Relaxed surfaces of AlMnCo4Fe6 (Pmm2)

Miller indices refer to the conventional cell with roughly a = 4.0 Å, b = 4.0 Å, c = 17.7 Å. A slab's termination, or an adsorbate's site, needn't be the most stable one. Unless it was free, the lattice is the bulk crystal's, which may come from another functional.

A (001) slab (4 Al, 16 Co, 24 Fe and 4 Mn atoms, net moment 0.1 μB), relaxed in r2SCAN with the first 36 atoms held:
48
Lattice="4.0148 0 0 0 4.0204 0 0 0 47.7764" pbc="T T F"
Fe 0 0 11.555
Fe 2.007 2.01 11.556
Fe 0 2.01 13.04
Fe 2.007 0 13.051
Co 2.007 2.01 14.449
Co 0 0 14.45
Fe 2.007 0 15.867
Fe 0 2.01 15.865
Co 0 0 17.281
Co 2.007 2.01 17.277
Fe 2.007 0 18.682
Fe 0 2.01 18.686
Fe 0 0 20.19
Fe 2.007 2.01 20.184
Co 2.007 0 21.554
Co 0 2.01 21.555
Al 0 0 22.971
Mn 2.007 2.01 23.074
Mn 2.007 0 24.703
Al 0 2.01 24.822
Fe 0 0 26.323
Fe 2.007 2.01 26.323
Co 2.007 0 27.717
Co 0 2.01 27.711
Fe 0 0 29.118
Fe 2.007 2.01 29.119
Fe 2.007 0 30.613
Fe 0 2.01 30.602
Co 0 0 32.013
Co 2.007 2.01 32.012
Fe 2.007 0 33.43
Fe 0 2.01 33.428
Co 0 0 34.843
Co 2.007 2.01 34.839
Fe 2.007 0 36.245
Fe 0 2.01 36.248
Mn 2.007 0 7.169
Al 0 2.01 7.284
Fe 0 0 8.766
Fe 2.007 2.01 8.767
Co 2.007 0 10.148
Co 0 2.01 10.156
Fe 0 0 37.745
Fe 2.007 2.01 37.753
Co 2.007 0 39.127
Co 0 2.01 39.128
Al 0 0 40.51
Mn 2.007 2.01 40.623
